Relaxed structures from a DFT study of interstitial N at the coincidence interface of Si-terminated CoSi2(111) with Si-terminated 3C-SiC(111)

They can include metastable forms and reference structures, such as a clean host or a free molecule. Learned potentials proposed many of the starting structures, and made any amorphous part.

A periodic cell (C52Co36NSi124), relaxed in r2SCAN with the first 53 atoms held:
213
Lattice="11.2757 0 0 -5.6379 9.765 0 0 0 22.6216" pbc="T T T"
Co 0.56 2.131 0.224
Co 3.724 2.077 0.18
Co 7.621 2.184 0.18
Co 5.58 5.506 0.18
Co -4.067 8.218 0.224
Co 3.518 9.182 0.224
Co -1.726 5.23 0.847
Co 1.977 5.653 0.847
Co -0.24 8.648 0.847
Si 2.005 0.775 1.145
Si 9.608 1.346 1.145
Si 5.312 7.645 1.145
Si 5.624 1.184 1.162
Si 0.259 4.25 1.183
Si 3.857 4.306 1.162
Si 7.444 4.276 1.162
Si -2.081 7.419 1.183
Si 1.834 7.861 1.183
Si 0.004 0 19.827
Si 6.062 1.487 19.945
Si 0.769 2.977 19.949
Si 3.901 3.776 19.945
Si 6.963 4.503 19.945
Si -3.438 7.615 19.949
Si 2.681 8.939 19.949
Si 2.999 0.852 20.002
Si 9.044 2.169 20.002
Si -1.332 5.279 19.962
Si 1.738 5.97 19.962
Si 4.882 6.745 20.002
Si -0.395 8.283 19.962
C -0.994 3.494 20.524
C 2.13 4.197 20.493
C -3.062 5.826 20.493
C 3.115 7.154 20.524
C -2.11 8.883 20.524
C 0.944 9.508 20.493
C 9.593 0.386 20.564
C 1.181 1.268 20.564
C 4.352 2.074 20.629
C 7.309 2.729 20.629
C 5.264 4.963 20.629
C 0.004 6.51 20.604
C 6.151 8.112 20.564
Si 5.642 3.255 22.177
Si 0.004 0 22.281
Si 2.08 3.745 22.298
Si -3.429 6.095 22.298
Si 1.361 9.69 22.298
Si -1.45 3.329 22.35
Si 3.486 6.842 22.35
Si -2.024 9.36 22.35
Si 0.004 6.51 22.529
Si 0.171 2.111 2.62
Si 3.758 2.108 2.597
Si 7.558 2.142 2.606
Si 5.633 5.417 2.611
Si -3.842 8.535 2.624
Si 3.722 8.796 2.626
Si 1.89 5.301 2.983
Si -1.906 5.4 2.997
Si 0.067 8.629 2.992
Co 1.952 0.939 3.398
Co 5.677 1.059 3.41
Co 9.484 1.153 3.408
Co 3.803 4.238 3.425
Co 7.479 4.302 3.439
Co 1.952 7.519 3.433
Co 5.532 7.575 3.403
Co -0.02 4.252 3.479
Co -1.879 7.586 3.456
Si 7.603 0.005 4.224
Si 5.657 3.192 4.233
Si 7.448 6.493 4.249
Si 1.919 3.118 4.257
Si 9.372 3.223 4.323
Si 3.794 6.407 4.279
Si 0.023 6.452 4.313
Si -5.614 9.728 4.26
Si -1.843 9.735 4.298
Si 1.91 1.005 5.739
Si 5.643 1.01 5.737
Si 3.783 4.271 5.742
Si 5.645 7.553 5.748
Si 9.457 1.035 5.759
Si 0.033 4.275 5.791
Si 7.552 4.28 5.764
Si -1.866 7.525 5.77
Si 1.909 7.53 5.755
Co 1.905 3.199 6.55
Co 5.664 3.178 6.497
Co 3.769 6.434 6.532
Co 7.545 6.446 6.543
Co 1.896 9.695 6.497
Co -1.823 3.198 6.619
Co 0.028 6.451 6.569
Co -5.586 9.712 6.591
Co -1.866 9.671 6.573
Si 3.794 2.093 7.234
Si 7.538 2.096 7.185
Si 5.65 5.351 7.218
Si 0.017 8.61 7.339
Si 3.784 8.605 7.272
Si 0.074 2.105 7.394
Si -1.835 5.372 7.369
Si 1.907 5.375 7.361
Si -3.734 8.583 7.38
Si 1.959 3.239 8.833
Si 5.699 3.15 8.773
Si 7.585 6.376 8.827
Si 0.052 6.472 8.83
Si 3.774 6.451 8.789
Si -1.882 9.631 8.836
Si 1.812 9.671 8.775
Si -1.733 3.218 8.884
Si -5.546 9.652 8.854
Co 7.647 2.102 9.419
Co 5.672 5.317 9.431
Co 3.81 2.072 9.45
Co 3.746 8.636 9.546
Co -1.742 5.331 9.807
Co 1.923 5.486 9.782
Co -3.791 8.451 9.831
Co -0.05 8.592 9.774
Co 0.208 2.147 9.873
Si 9.424 0.982 9.983
Si 7.53 4.258 10.149
Si 5.74 1.077 10.165
Si 3.816 4.232 10.152
Si 0.15 4.324 10.241
Si 5.517 7.402 10.222
Si -1.873 7.476 10.206
Si 1.902 7.662 10.234
Si 2.096 0.903 10.256
N 10.477 1.346 11.302
Si -1.371 5.318 12.274
Si 1.744 5.96 12.285
Si -3.498 7.68 12.311
Si -0.405 8.31 12.28
Si 0.809 3.027 12.418
Si 6.969 4.525 12.434
Si 4.823 6.811 12.449
Si 2.99 0.826 12.47
Si 6.069 1.497 12.452
Si 9.207 2.158 12.546
Si 3.914 3.798 12.462
Si 2.607 8.934 12.467
Si 11.15 0.179 12.576
C -0.002 6.525 12.928
C 7.41 2.74 13.019
C -0.914 3.558 13.043
C 2.155 4.248 13.028
C -3.071 5.863 12.982
C 3.056 7.201 13.041
C 6.053 8.145 13.042
C -2.15 8.838 13.007
C 0.88 9.51 13.039
C 1.259 1.321 13.129
C 4.334 2.044 13.065
C 5.238 5.041 13.053
C 9.43 0.429 13.25
Si 7.38 2.755 14.944
Si -0.889 3.544 14.934
Si 2.157 4.272 14.932
Si 5.221 5.034 14.944
Si -3.038 5.811 14.892
Si -0.002 6.525 14.851
Si 3.039 7.24 14.933
Si 6.075 8.064 14.946
Si -2.159 8.797 14.903
Si 0.86 9.513 14.941
Si 1.283 1.297 14.994
Si 4.329 2.029 14.955
Si 9.487 0.476 15.067
C 5.645 3.274 15.549
C 8.661 4.037 15.542
C 0.423 4.783 15.53
C 6.517 6.299 15.543
C -1.723 7.039 15.511
C 1.3 7.755 15.528
C -3.889 9.303 15.548
C 4.763 0.27 15.558
C 7.765 1.005 15.609
C -0.475 1.779 15.568
C 2.594 2.538 15.579
C 3.477 5.509 15.562
C 4.333 8.487 15.582
Si -0.465 1.771 17.443
Si 5.642 3.267 17.443
Si 8.673 4.009 17.449
Si 0.42 4.777 17.431
Si 6.54 6.284 17.443
Si -1.721 7.032 17.419
Si 1.302 7.752 17.43
Si 4.347 8.485 17.449
Si -3.886 9.296 17.429
Si 4.752 0.265 17.458
Si 7.778 0.983 17.479
Si 2.582 2.541 17.463
Si 3.484 5.523 17.46
C -0.001 0.008 17.98
C -3.44 7.556 18.045
C 3.016 0.804 18.086
C 6.045 1.511 18.071
C 9.071 2.229 18.088
C 0.824 3.022 18.053
C 3.914 3.779 18.064
C 6.949 4.508 18.056
C -1.306 5.278 18.058
C 1.732 6.007 18.063
C 4.822 6.755 18.09
C -0.423 8.27 18.06
C 2.615 8.98 18.055

A periodic cell (C52Co36NSi124), relaxed in r2SCAN with the first 53 atoms held:
213
Lattice="11.2757 0 0 -5.6379 9.765 0 0 0 22.6216" pbc="T T T"
Co 0.56 2.131 0.224
Co 3.724 2.077 0.18
Co 7.621 2.184 0.18
Co 5.58 5.506 0.18
Co -4.067 8.218 0.224
Co 3.518 9.182 0.224
Co -1.726 5.23 0.847
Co 1.977 5.653 0.847
Co -0.24 8.648 0.847
Si 2.005 0.775 1.145
Si 9.608 1.346 1.145
Si 5.312 7.645 1.145
Si 5.624 1.184 1.162
Si 0.259 4.25 1.183
Si 3.857 4.306 1.162
Si 7.444 4.276 1.162
Si -2.081 7.419 1.183
Si 1.834 7.861 1.183
Si 0.004 0 19.827
Si 6.062 1.487 19.945
Si 0.769 2.977 19.949
Si 3.901 3.776 19.945
Si 6.963 4.503 19.945
Si -3.438 7.615 19.949
Si 2.681 8.939 19.949
Si 2.999 0.852 20.002
Si 9.044 2.169 20.002
Si -1.332 5.279 19.962
Si 1.738 5.97 19.962
Si 4.882 6.745 20.002
Si -0.395 8.283 19.962
C -0.994 3.494 20.524
C 2.13 4.197 20.493
C -3.062 5.826 20.493
C 3.115 7.154 20.524
C -2.11 8.883 20.524
C 0.944 9.508 20.493
C 9.593 0.386 20.564
C 1.181 1.268 20.564
C 4.352 2.074 20.629
C 7.309 2.729 20.629
C 5.264 4.963 20.629
C 0.004 6.51 20.604
C 6.151 8.112 20.564
Si 5.642 3.255 22.177
Si 0.004 0 22.281
Si 2.08 3.745 22.298
Si -3.429 6.095 22.298
Si 1.361 9.69 22.298
Si -1.45 3.329 22.35
Si 3.486 6.842 22.35
Si -2.024 9.36 22.35
Si 0.004 6.51 22.529
Si 0.108 2.138 2.625
Si 3.707 2.139 2.606
Si 7.51 2.167 2.6
Si 5.578 5.448 2.6
Si -3.898 8.551 2.621
Si 3.67 8.815 2.626
Si -2.007 5.444 2.979
Si 1.785 5.367 2.988
Si -0.016 8.681 2.995
Co 1.879 0.966 3.399
Co 5.623 1.112 3.411
Co 9.419 1.177 3.403
Co -0.117 4.295 3.438
Co 3.709 4.306 3.409
Co 7.392 4.329 3.422
Co 1.869 7.576 3.446
Co 5.466 7.597 3.401
Co -1.953 7.621 3.467
Si 7.523 0.045 4.243
Si 1.831 3.164 4.224
Si 5.56 3.243 4.211
Si 7.365 6.52 4.237
Si 5.579 9.756 4.243
Si 3.735 0.018 4.265
Si 9.277 3.26 4.289
Si -0.068 6.491 4.311
Si 3.704 6.471 4.301
Si 5.547 1.069 5.735
Si 9.314 1.092 5.745
Si 3.665 4.346 5.743
Si 7.43 4.321 5.732
Si 5.524 7.59 5.741
Si 1.776 1.042 5.751
Si -0.094 4.319 5.76
Si -1.965 7.555 5.768
Si 1.79 7.588 5.762
Co 1.783 3.251 6.493
Co 5.545 3.25 6.467
Co 7.436 6.474 6.516
Co -1.965 9.711 6.518
Co 1.776 9.745 6.533
Co 9.301 3.261 6.551
Co -0.079 6.486 6.572
Co 3.645 6.521 6.578
Co 5.508 9.748 6.574
Si 3.677 2.146 7.19
Si 7.415 2.168 7.22
Si 5.533 5.404 7.218
Si -3.872 8.644 7.234
Si -0.101 2.168 7.301
Si -1.956 5.405 7.364
Si 1.789 5.409 7.357
Si -0.107 8.643 7.354
Si 3.618 8.683 7.372
Si 5.478 3.24 8.749
Si 1.802 3.274 8.767
Si 9.308 3.263 8.817
Si 7.465 6.409 8.799
Si -0.107 6.476 8.835
Si 3.599 6.567 8.847
Si -2.03 9.623 8.766
Si 1.667 9.759 8.817
Si 5.364 9.736 8.87
Co 3.674 2.066 9.425
Co 7.369 2.181 9.435
Co 5.503 5.435 9.435
Co -4.014 8.586 9.488
Co -0.073 2.179 9.605
Co -1.872 5.363 9.784
Co 1.803 5.471 9.775
Co -0.244 8.595 9.821
Co 3.472 8.806 9.863
Si 1.684 0.974 9.968
Si 5.555 1.087 10.178
Si 0.01 4.28 10.248
Si 3.704 4.256 10.184
Si 7.366 4.342 10.158
Si 5.346 7.54 10.21
Si 1.679 7.614 10.208
Si 9.243 1.274 10.262
Si -2.183 7.528 10.271
N 2.874 1.456 11.041
Si -1.327 5.272 12.298
Si 1.759 5.951 12.287
Si -0.351 8.319 12.263
Si 2.736 8.958 12.312
Si 0.822 2.999 12.414
Si 4.873 6.769 12.442
Si -3.345 7.577 12.444
Si 6.102 1.493 12.477
Si 9.129 2.197 12.472
Si 3.937 3.781 12.482
Si 6.992 4.503 12.478
Si 3.09 0.872 12.593
Si 0.07 0.008 12.661
C 0.02 6.517 12.931
C -0.895 3.507 13.043
C 2.167 4.23 13.038
C 3.1 7.208 12.997
C 0.978 9.504 12.998
C 9.604 0.459 13.102
C 1.307 1.282 13.145
C 7.409 2.737 13.075
C 5.266 5.023 13.076
C -3.006 5.789 13.059
C 6.173 8.029 13.078
C -2.079 8.851 13.052
C 4.415 2.058 13.162
Si -0.864 3.518 14.932
Si 2.177 4.262 14.935
Si -2.993 5.771 14.946
Si 0.025 6.515 14.852
Si 3.07 7.237 14.897
Si -2.104 8.791 14.937
Si 0.921 9.499 14.906
Si 9.57 0.48 14.984
Si 1.311 1.28 15.017
Si 4.388 2.035 15.011
Si 7.405 2.748 14.968
Si 5.248 5.021 14.965
Si 6.135 8.018 14.982
C 0.442 4.77 15.529
C -1.69 7.027 15.533
C 1.334 7.745 15.514
C 4.375 8.483 15.546
C 4.823 0.262 15.571
C 7.833 0.986 15.568
C -0.435 1.768 15.572
C 2.625 2.528 15.588
C 5.684 3.277 15.597
C 8.696 4.01 15.574
C 3.5 5.507 15.557
C 6.556 6.268 15.578
C -3.848 9.287 15.564
Si -0.447 1.762 17.444
Si 0.434 4.769 17.43
Si -1.698 7.025 17.432
Si 1.323 7.745 17.42
Si 4.366 8.484 17.43
Si -3.862 9.289 17.441
Si 4.786 0.256 17.464
Si 7.815 0.969 17.458
Si 2.598 2.536 17.47
Si 5.665 3.266 17.466
Si 8.696 3.994 17.467
Si 3.498 5.521 17.457
Si 6.56 6.272 17.465
C 0.017 0.001 17.979
C 2.636 8.972 18.047
C 3.039 0.799 18.088
C 6.076 1.504 18.068
C 9.091 2.217 18.091
C 0.838 3.016 18.055
C 3.928 3.777 18.069
C 6.971 4.502 18.073
C -1.29 5.271 18.065
C 1.745 6.002 18.061
C 4.835 6.754 18.087
C -3.421 7.55 18.054
C -0.401 8.264 18.064

A periodic cell (C52Co36NSi124), relaxed in r2SCAN with the first 53 atoms held:
213
Lattice="11.2757 0 0 -5.6379 9.765 0 0 0 22.6216" pbc="T T T"
Co 0.56 2.131 0.224
Co 3.724 2.077 0.18
Co 7.621 2.184 0.18
Co 5.58 5.506 0.18
Co -4.067 8.218 0.224
Co 3.518 9.182 0.224
Co -1.726 5.23 0.847
Co 1.977 5.653 0.847
Co -0.24 8.648 0.847
Si 2.005 0.775 1.145
Si 9.608 1.346 1.145
Si 5.312 7.645 1.145
Si 5.624 1.184 1.162
Si 0.259 4.25 1.183
Si 3.857 4.306 1.162
Si 7.444 4.276 1.162
Si -2.081 7.419 1.183
Si 1.834 7.861 1.183
Si 0.004 0 19.827
Si 6.062 1.487 19.945
Si 0.769 2.977 19.949
Si 3.901 3.776 19.945
Si 6.963 4.503 19.945
Si -3.438 7.615 19.949
Si 2.681 8.939 19.949
Si 2.999 0.852 20.002
Si 9.044 2.169 20.002
Si -1.332 5.279 19.962
Si 1.738 5.97 19.962
Si 4.882 6.745 20.002
Si -0.395 8.283 19.962
C -0.994 3.494 20.524
C 2.13 4.197 20.493
C -3.062 5.826 20.493
C 3.115 7.154 20.524
C -2.11 8.883 20.524
C 0.944 9.508 20.493
C 9.593 0.386 20.564
C 1.181 1.268 20.564
C 4.352 2.074 20.629
C 7.309 2.729 20.629
C 5.264 4.963 20.629
C 0.004 6.51 20.604
C 6.151 8.112 20.564
Si 5.642 3.255 22.177
Si 0.004 0 22.281
Si 2.08 3.745 22.298
Si -3.429 6.095 22.298
Si 1.361 9.69 22.298
Si -1.45 3.329 22.35
Si 3.486 6.842 22.35
Si -2.024 9.36 22.35
Si 0.004 6.51 22.529
Si 0.155 2.114 2.62
Si 3.749 2.114 2.604
Si 7.547 2.144 2.606
Si 5.621 5.422 2.6
Si -3.861 8.533 2.614
Si 3.709 8.795 2.623
Si 1.874 5.323 2.985
Si -1.933 5.415 2.99
Si 0.055 8.649 2.992
Co 1.934 0.931 3.393
Co 5.666 1.075 3.423
Co 9.471 1.15 3.4
Co 3.787 4.26 3.426
Co 7.455 4.309 3.426
Co 1.936 7.537 3.443
Co -1.898 7.605 3.448
Co 5.515 7.57 3.392
Co -0.039 4.269 3.453
Si 7.586 0.017 4.248
Si 1.903 3.118 4.216
Si 5.637 3.205 4.241
Si 7.428 6.498 4.239
Si 9.348 3.229 4.284
Si 3.773 6.428 4.295
Si 0 6.468 4.298
Si -1.854 9.749 4.306
Si 5.639 9.722 4.25
Si 1.864 0.98 5.737
Si 9.43 1.029 5.75
Si 3.759 4.301 5.747
Si 7.516 4.277 5.746
Si 5.623 7.539 5.725
Si 5.628 1.02 5.755
Si 0.004 4.283 5.763
Si -1.898 7.536 5.759
Si 1.883 7.556 5.762
Co 1.88 3.188 6.478
Co 5.629 3.195 6.509
Co 9.418 3.209 6.54
Co 7.519 6.444 6.526
Co -0.01 6.465 6.546
Co 1.878 9.709 6.539
Co 3.751 6.488 6.564
Co -1.895 9.67 6.582
Co 5.635 9.656 6.577
Si 3.763 2.095 7.216
Si 7.525 2.127 7.217
Si 5.624 5.362 7.229
Si 0.012 2.075 7.299
Si -1.871 5.36 7.338
Si 1.881 5.376 7.282
Si -3.776 8.576 7.383
Si 0.001 8.625 7.352
Si 3.735 8.649 7.395
Si 1.934 3.237 8.723
Si -1.816 3.178 8.788
Si 5.597 3.18 8.784
Si 7.557 6.343 8.799
Si 0.004 6.485 8.788
Si 3.73 6.535 8.832
Si -1.922 9.588 8.84
Si 1.813 9.712 8.832
Si 5.621 9.587 8.883
Co 3.707 2.028 9.445
Co 7.526 2.141 9.43
Co 5.603 5.368 9.447
Co 0.14 1.94 9.601
Co 1.892 5.439 9.591
Co -1.787 5.297 9.769
Co -3.825 8.377 9.835
Co -0.073 8.579 9.79
Co 3.631 8.759 9.886
Si 3.75 4.204 10.146
Si 0.092 4.296 10.086
Si 7.46 4.284 10.146
Si 2.009 0.812 10.243
Si 5.659 1.078 10.153
Si -1.887 7.432 10.201
Si 1.825 7.538 10.209
Si 9.365 1.197 10.262
Si 5.447 7.44 10.292
N 0.666 3.009 11.003
Si -1.361 5.296 12.277
Si 1.75 6.004 12.344
Si -3.464 7.64 12.323
Si -0.368 8.315 12.26
Si 2.728 8.974 12.327
Si 6.069 1.507 12.445
Si 3.001 0.833 12.456
Si 9.107 2.217 12.474
Si 3.897 3.804 12.474
Si 6.96 4.52 12.451
Si 4.838 6.787 12.48
Si 0.012 0.052 12.644
Si 0.824 3.034 12.649
C -0.003 6.529 12.937
C -3.057 5.84 12.995
C 3.081 7.237 13.038
C -2.128 8.838 12.992
C 0.95 9.517 12.983
C 9.561 0.492 13.13
C 4.331 2.047 13.063
C 7.374 2.752 13.061
C -0.938 3.55 13.092
C 2.163 4.287 13.101
C 5.235 5.028 13.074
C 6.107 8.076 13.104
C 1.29 1.294 13.172
Si -3.029 5.802 14.906
Si 0.001 6.526 14.859
Si 3.052 7.261 14.928
Si -2.139 8.796 14.896
Si 0.896 9.512 14.897
Si 9.541 0.502 15.002
Si 1.3 1.278 15.036
Si 4.337 2.029 14.956
Si 7.373 2.76 14.955
Si -0.909 3.547 14.962
Si 2.174 4.303 14.979
Si 5.225 5.029 14.964
Si 6.101 8.041 14.989
C 4.79 0.269 15.539
C 0.421 4.788 15.547
C -1.718 7.039 15.515
C 1.309 7.76 15.519
C 7.802 1.001 15.569
C -0.456 1.785 15.578
C 2.605 2.543 15.588
C 5.643 3.27 15.567
C 8.652 4.036 15.57
C 3.492 5.532 15.584
C 6.529 6.283 15.568
C 4.35 8.508 15.565
C -3.866 9.291 15.57
Si 4.767 0.263 17.447
Si -0.46 1.772 17.449
Si 0.42 4.78 17.441
Si -1.716 7.032 17.422
Si 1.308 7.755 17.424
Si 4.353 8.497 17.441
Si -3.872 9.291 17.444
Si 7.797 0.979 17.458
Si 2.589 2.543 17.471
Si 5.642 3.264 17.451
Si 8.671 4.009 17.464
Si 3.492 5.535 17.473
Si 6.546 6.278 17.46
C 0.008 0.009 17.981
C 2.622 8.981 18.05
C 3.029 0.804 18.086
C 6.059 1.507 18.062
C 9.076 2.228 18.088
C 0.829 3.023 18.056
C 3.917 3.783 18.069
C 6.949 4.505 18.067
C -1.306 5.279 18.064
C 1.735 6.011 18.065
C 4.828 6.765 18.093
C -3.433 7.552 18.053
C -0.417 8.271 18.057

A periodic cell (C52Co36NSi124), relaxed in r2SCAN with the first 53 atoms held:
213
Lattice="11.2757 0 0 -5.6379 9.765 0 0 0 22.6216" pbc="T T T"
Co 0.56 2.131 0.224
Co 3.724 2.077 0.18
Co 7.621 2.184 0.18
Co 5.58 5.506 0.18
Co -4.067 8.218 0.224
Co 3.518 9.182 0.224
Co -1.726 5.23 0.847
Co 1.977 5.653 0.847
Co -0.24 8.648 0.847
Si 2.005 0.775 1.145
Si 9.608 1.346 1.145
Si 5.312 7.645 1.145
Si 5.624 1.184 1.162
Si 0.259 4.25 1.183
Si 3.857 4.306 1.162
Si 7.444 4.276 1.162
Si -2.081 7.419 1.183
Si 1.834 7.861 1.183
Si 0.004 0 19.827
Si 6.062 1.487 19.945
Si 0.769 2.977 19.949
Si 3.901 3.776 19.945
Si 6.963 4.503 19.945
Si -3.438 7.615 19.949
Si 2.681 8.939 19.949
Si 2.999 0.852 20.002
Si 9.044 2.169 20.002
Si -1.332 5.279 19.962
Si 1.738 5.97 19.962
Si 4.882 6.745 20.002
Si -0.395 8.283 19.962
C -0.994 3.494 20.524
C 2.13 4.197 20.493
C -3.062 5.826 20.493
C 3.115 7.154 20.524
C -2.11 8.883 20.524
C 0.944 9.508 20.493
C 9.593 0.386 20.564
C 1.181 1.268 20.564
C 4.352 2.074 20.629
C 7.309 2.729 20.629
C 5.264 4.963 20.629
C 0.004 6.51 20.604
C 6.151 8.112 20.564
Si 5.642 3.255 22.177
Si 0.004 0 22.281
Si 2.08 3.745 22.298
Si -3.429 6.095 22.298
Si 1.361 9.69 22.298
Si -1.45 3.329 22.35
Si 3.486 6.842 22.35
Si -2.024 9.36 22.35
Si 0.004 6.51 22.529
Si 0.191 2.113 2.621
Si 3.78 2.107 2.599
Si 7.579 2.142 2.607
Si 5.658 5.414 2.611
Si -3.82 8.537 2.628
Si 3.741 8.796 2.627
Si 1.944 5.301 2.983
Si -1.859 5.4 3
Si 0.108 8.636 2.99
Co 1.977 0.938 3.396
Co 5.704 1.065 3.415
Co 9.507 1.153 3.403
Co 3.849 4.229 3.435
Co 7.519 4.305 3.433
Co 1.987 7.522 3.442
Co -1.843 7.592 3.443
Co 5.557 7.572 3.401
Co 0.029 4.257 3.48
Si 7.633 0.011 4.237
Si 7.485 6.493 4.243
Si -5.589 9.727 4.248
Si 1.958 3.117 4.254
Si -1.858 3.222 4.319
Si 5.706 3.193 4.252
Si 3.827 6.401 4.287
Si 0.063 6.457 4.314
Si -1.808 9.739 4.296
Si 1.953 1.005 5.737
Si 5.696 1.013 5.747
Si 5.691 7.542 5.746
Si 9.496 1.037 5.759
Si 0.088 4.278 5.79
Si 3.847 4.266 5.75
Si 7.611 4.264 5.77
Si -1.818 7.522 5.764
Si 1.955 7.538 5.766
Co 1.963 3.201 6.541
Co 5.734 3.171 6.524
Co -3.68 6.436 6.53
Co 3.817 6.431 6.539
Co 1.941 9.709 6.515
Co -1.757 3.194 6.604
Co 0.074 6.455 6.569
Co -5.541 9.7 6.566
Co -1.82 9.671 6.566
Si 3.849 2.091 7.226
Si 5.705 5.35 7.233
Si 7.619 2.107 7.29
Si 0.068 8.613 7.35
Si 3.829 8.609 7.271
Si 0.132 2.093 7.383
Si -1.783 5.359 7.37
Si 1.952 5.376 7.363
Si -3.689 8.573 7.372
Si 5.794 3.134 8.806
Si 2.026 3.247 8.818
Si -3.64 6.355 8.813
Si 3.822 6.444 8.797
Si 0.096 6.468 8.831
Si -5.502 9.633 8.83
Si -1.828 9.619 8.824
Si 1.872 9.692 8.794
Si -1.678 3.178 8.868
Co 3.876 2.071 9.434
Co 5.724 5.31 9.451
Co 3.792 8.639 9.532
Co 7.735 2.105 9.577
Co 0.311 2.091 9.812
Co -1.69 5.304 9.803
Co 1.959 5.49 9.779
Co -3.736 8.425 9.803
Co -0.009 8.591 9.771
Si 9.482 0.975 10.125
Si 5.777 1.07 10.202
Si 3.855 4.228 10.158
Si 0.207 4.276 10.233
Si 7.583 4.27 10.19
Si 5.558 7.403 10.226
Si -1.824 7.454 10.207
Si 1.947 7.67 10.246
Si 2.177 0.871 10.254
N -0.494 1.16 11.219
Si -1.39 5.308 12.254
Si 1.734 5.956 12.289
Si -3.499 7.676 12.32
Si -0.412 8.306 12.292
Si 9.031 2.178 12.442
Si 0.774 2.995 12.408
Si 2.978 0.822 12.496
Si 6.027 1.508 12.484
Si 3.887 3.799 12.473
Si 6.932 4.538 12.46
Si 4.813 6.826 12.455
Si 2.595 8.941 12.465
Si -0.087 0.176 12.595
C -0.015 6.517 12.924
C -0.975 3.519 12.976
C 2.124 4.241 13.03
C -3.082 5.863 12.987
C 3.042 7.208 13.04
C -2.154 8.833 13.017
C 0.867 9.515 13.046
C 4.304 2.048 13.084
C 7.325 2.764 13.073
C 5.207 5.054 13.061
C 6.057 8.143 13.055
C 9.424 0.463 13.182
C 1.275 1.324 13.168
Si -0.015 6.521 14.848
Si -0.92 3.526 14.896
Si 2.138 4.272 14.931
Si -3.048 5.813 14.895
Si 3.026 7.247 14.931
Si -2.167 8.797 14.912
Si 0.848 9.515 14.946
Si 9.473 0.494 15.021
Si 1.281 1.305 15.012
Si 4.31 2.036 14.973
Si 7.344 2.766 14.962
Si 5.2 5.04 14.953
Si 6.07 8.066 14.95
C 8.645 4.037 15.539
C 0.397 4.773 15.513
C 6.506 6.301 15.548
C -1.733 7.039 15.515
C 1.286 7.755 15.527
C 4.753 0.273 15.565
C 7.755 1.009 15.601
C -0.489 1.78 15.558
C 2.583 2.547 15.598
C 5.619 3.283 15.571
C 3.458 5.515 15.565
C 4.321 8.502 15.563
C -3.895 9.305 15.557
Si -0.477 1.773 17.436
Si 8.667 4.01 17.446
Si 0.406 4.772 17.422
Si 6.532 6.286 17.445
Si -1.727 7.032 17.421
Si 1.294 7.751 17.429
Si 4.338 8.494 17.438
Si -3.892 9.297 17.433
Si 4.745 0.266 17.462
Si 7.774 0.983 17.474
Si 2.574 2.547 17.472
Si 5.629 3.271 17.453
Si 3.473 5.527 17.461
C 11.268 0.011 17.978
C -3.446 7.556 18.048
C 3.011 0.807 18.091
C 6.04 1.513 18.072
C 9.064 2.23 18.087
C 0.814 3.022 18.053
C 3.905 3.785 18.072
C 6.944 4.51 18.058
C -1.314 5.278 18.058
C 1.721 6.005 18.061
C 4.813 6.761 18.086
C -0.429 8.271 18.062
C 2.609 8.98 18.053
